Relaxed point defects in SrAl2O4 (P63)

Each is one defect in a periodic cell, named by the atoms that it adds and removes. Nearby atoms may have rearranged, and its site needn't be the most stable one. Unless it was free, the lattice is the bulk crystal's, which may come from another functional.

Mo in place of one Al atom (Al35MoO72Sr18, charge -2, atomic moments summing to 2.6 μB), loosely relaxed in HSE06:
126
Lattice="8.9048 0 -8.4006 -4.4524 7.7118 -8.4006 4.4524 7.7118 8.4006" pbc="T T T"
Sr 4.397 7.837 -12.523
Al 2.9 5.284 -10.954
Al 7.339 12.969 -10.909
Al 7.582 2.573 -10.798
Al 7.324 7.577 -10.803
O -0.036 8.431 -10.812
Al 3.147 10.299 -10.799
O 4.499 5.94 -10.71
O 7.317 11.223 -10.66
O 5.958 8.642 -10.558
O 6.089 3.473 -10.549
O 2.887 8.594 -10.453
O 1.595 6.046 -10.062
Al 1.404 7.788 -10.014
Al 5.81 5.1 -9.914
O 7.262 6.086 -9.882
Al 6.027 10.263 -9.907
O 4.45 11.013 -9.861
O 5.187 4.956 -8.289
Sr 4.495 7.557 -8.344
Sr -4.416 7.687 -8.332
O 1.099 8.197 -8.346
O 6.586 10.024 -8.267
Sr 0.049 5.183 -8.233
Sr 8.906 5.162 -8.178
Sr 4.58 12.981 -8.175
O 7.284 14.188 -6.914
Al 1.399 7.869 -6.667
Al 5.754 4.953 -6.573
O 2.803 6.839 -6.595
O 6.03 6.815 -6.574
O 4.425 9.428 -6.565
Al 6.048 10.099 -6.61
O 5.479 3.029 -6.458
O -2.874 6.788 -6.529
O 2.879 11.949 -6.498
O 9.027 1.653 -6.449
O 9.008 7.042 -6.421
O 1.671 4.173 -6.329
O 7.488 4.529 -6.283
O 0.014 6.903 -6.165
O 5.98 11.793 -6.166
Mo 7.209 2.422 -5.86
Al 7.426 7.47 -5.784
O 1.63 9.395 -5.848
Al 3.117 10.334 -5.839
O 8.919 12.071 -5.782
Al 7.345 12.847 -5.823
Al 2.788 5.361 -5.669
Al -1.545 7.562 -5.703
O -1.556 9.308 -5.733
O 7.219 9.22 -5.647
O 4.45 5.023 -5.318
Sr 8.949 4.98 -4.401
Sr 4.586 7.537 -4.293
Sr 4.523 12.888 -4.29
Sr 4.419 2.713 -4.173
Sr -0.126 5.147 -4.234
O 3.623 10.602 -4.186
O 6.99 13.431 -4.209
O 8.191 2.632 -4.051
O 7.334 6.869 -4.125
O -1.74 7.033 -4.051
Sr 8.898 10.215 -4.089
Sr 0.062 10.294 -4.107
O 2.202 5.725 -4.047
Al 2.835 5.321 -2.46
Al 7.392 7.528 -2.507
Al 3.154 10.299 -2.538
Al 2.884 15.285 -2.528
O 2.881 8.575 -2.406
O 6.025 8.632 -2.366
O 1.521 0.946 -2.312
O 4.477 5.931 -2.324
O 8.903 8.41 -2.31
O 7.302 11.253 -2.298
O 0.047 13.627 -2.258
O 6.095 3.493 -2.204
O 2.837 3.564 -2.238
O -0.038 8.41 -2.165
O 1.65 11.191 -2.25
O 11.811 8.567 -2.125
Al 1.572 2.53 -1.571
Al 5.831 5.116 -1.566
O 10.527 6.039 -1.61
Al 1.532 7.853 -1.565
Al 6.054 10.212 -1.613
Al 1.441 12.809 -1.583
O -0.008 3.265 -1.475
Al 10.357 7.772 -1.543
O 4.456 10.932 -1.543
O 2.843 13.861 -1.499
O 1.713 6.124 -1.384
O 7.231 6.154 -1.429
Sr 4.44 2.587 -0.278
Sr 0.039 10.305 -0.232
Sr 8.936 10.274 -0.176
Sr 4.508 7.719 -0.02
O 2.086 2.176 0.062
O 5.209 4.855 0.056
O 10.142 8.187 0.129
O 1.659 8.52 0.059
O 6.513 9.891 0.054
O 0.997 12.496 0.073
Al 1.659 2.432 1.744
Al 5.828 5.111 1.67
O 6.108 6.843 1.731
Al 1.599 7.894 1.696
Al 6.082 10.158 1.731
Al 1.367 12.764 1.748
O 2.974 6.805 1.806
Al 10.536 7.782 1.83
O 4.452 9.514 1.854
O 1.686 4.166 2.048
O 2.884 11.957 2.145
O 8.997 6.938 2.273
Al 2.947 5.252 2.606
O 4.545 4.547 2.722
Al 7.401 7.547 2.671
O 1.718 9.297 2.733
O 7.205 9.283 2.748
Al 3.14 10.302 2.681
O 2.493 5.666 4.242
O 7.092 6.897 4.278
Sr 4.455 7.694 4.284
O 3.676 10.442 4.346

Mo in place of one Al atom (Al35MoO72Sr18, charge -3, atomic moments summing to 3.3 μB), loosely relaxed in HSE06:
126
Lattice="8.9048 0 -8.4006 -4.4524 7.7118 -8.4006 4.4524 7.7118 8.4006" pbc="T T T"
O 4.754 9.226 -14.573
Sr 4.147 7.977 -12.503
Al 2.871 5.302 -10.913
Al -1.602 7.577 -10.865
Al 7.292 7.585 -10.881
Al 7.34 12.965 -10.909
Al 7.527 2.565 -10.806
O 4.459 5.977 -10.656
O -0.082 8.432 -10.676
Al 3.134 10.379 -10.67
O 7.312 11.216 -10.683
O 6.052 3.511 -10.624
O 5.95 8.669 -10.6
O 2.882 8.653 -10.352
O 1.589 6.093 -10.002
Al 5.794 5.117 -9.935
O 7.244 6.104 -9.936
Al 1.399 7.838 -9.922
Al 6.032 10.268 -9.895
O 4.459 10.991 -9.688
Sr 4.471 7.678 -8.413
O 5.223 4.912 -8.292
O 1.154 8.281 -8.25
O 6.645 9.932 -8.285
Sr 8.884 0.184 -8.236
Sr 8.927 5.073 -8.246
Sr -0.005 5.19 -8.2
O 7.263 14.355 -6.854
O -2.675 6.767 -6.783
Al 6.071 10.156 -6.651
Al 5.797 5.135 -6.636
O 2.889 6.82 -6.581
O 5.966 6.922 -6.572
Al 1.477 7.857 -6.596
O 4.446 9.493 -6.591
O 8.949 7.081 -6.521
O 2.823 11.967 -6.46
O 1.634 4.174 -6.434
O 7.459 4.627 -6.373
O 6.022 11.864 -6.278
O 0.107 6.868 -6.124
Mo 7.217 2.542 -6.015
O -1.346 9.32 -5.96
Al 2.825 5.272 -5.757
Al 7.409 7.543 -5.813
Al -1.482 7.568 -5.797
Al 3.161 10.372 -5.807
O 8.935 12.226 -5.784
Al 7.336 12.952 -5.838
O 1.746 9.338 -5.699
O 7.213 9.285 -5.641
O 4.466 4.726 -5.542
O 6.37 0.891 -5.042
Sr 8.918 5.024 -4.416
Sr 4.534 7.64 -4.307
Sr 4.518 12.979 -4.267
Sr -0.122 5.104 -4.211
O 7.282 6.889 -4.182
O 3.759 10.638 -4.177
O 6.954 13.368 -4.179
Sr 4.663 2.549 -4.13
O 2.264 5.631 -4.132
O -1.732 7.068 -4.141
Sr 0.06 10.266 -4.126
Sr 8.889 10.317 -4.133
O 8.071 2.872 -3.916
Al 7.366 7.54 -2.56
Al 3.182 10.304 -2.563
Al 2.865 5.264 -2.534
O 8.899 8.406 -2.452
O 2.866 8.577 -2.511
O 4.481 5.929 -2.393
O 6.004 8.644 -2.393
O 2.892 3.524 -2.258
O 1.663 11.183 -2.336
O 7.285 11.271 -2.271
O 1.478 0.935 -2.214
O -0.04 8.389 -2.235
O 0.043 13.606 -2.218
O 6.037 3.468 -2.009
O 11.735 8.59 -1.977
O 0.013 3.391 -1.733
O 10.483 5.989 -1.659
Al 1.537 7.812 -1.669
Al 1.554 2.579 -1.625
Al 10.261 7.712 -1.563
Al 6.064 10.203 -1.593
Al 1.442 12.772 -1.586
Al 5.788 5.134 -1.539
O 1.703 6.083 -1.507
O 7.199 6.163 -1.481
O 4.441 10.879 -1.477
O 2.859 13.798 -1.543
Sr 0.072 10.215 -0.269
Sr 4.361 2.622 -0.155
Sr 9.039 10.219 -0.164
Sr 4.494 7.727 -0.014
O 1.712 8.45 -0.043
O 6.572 9.829 0.043
O 1.907 2.378 0.069
O 5.138 4.963 0.087
O 9.717 7.898 0.077
O 1.085 12.323 0.055
Sr 8.982 5.373 0.239
Al 1.565 7.888 1.612
Al 5.793 5.155 1.698
Al 6.098 10.151 1.694
Al 1.411 12.773 1.699
Al 1.681 2.442 1.809
O 2.929 6.802 1.782
O 6.058 6.884 1.786
Al 10.395 7.876 1.772
O 4.456 9.52 1.813
O 1.673 4.17 2.159
O 2.904 11.96 2.193
O 8.929 6.914 2.323
O 1.626 9.363 2.546
Al 2.936 5.283 2.638
Al 3.112 10.272 2.628
O 4.519 4.548 2.735
Al 7.372 7.591 2.696
O 7.255 9.339 2.731
O 2.526 5.76 4.26
O 7.044 6.985 4.314
Sr 4.444 7.694 4.35
O 3.572 10.276 4.312
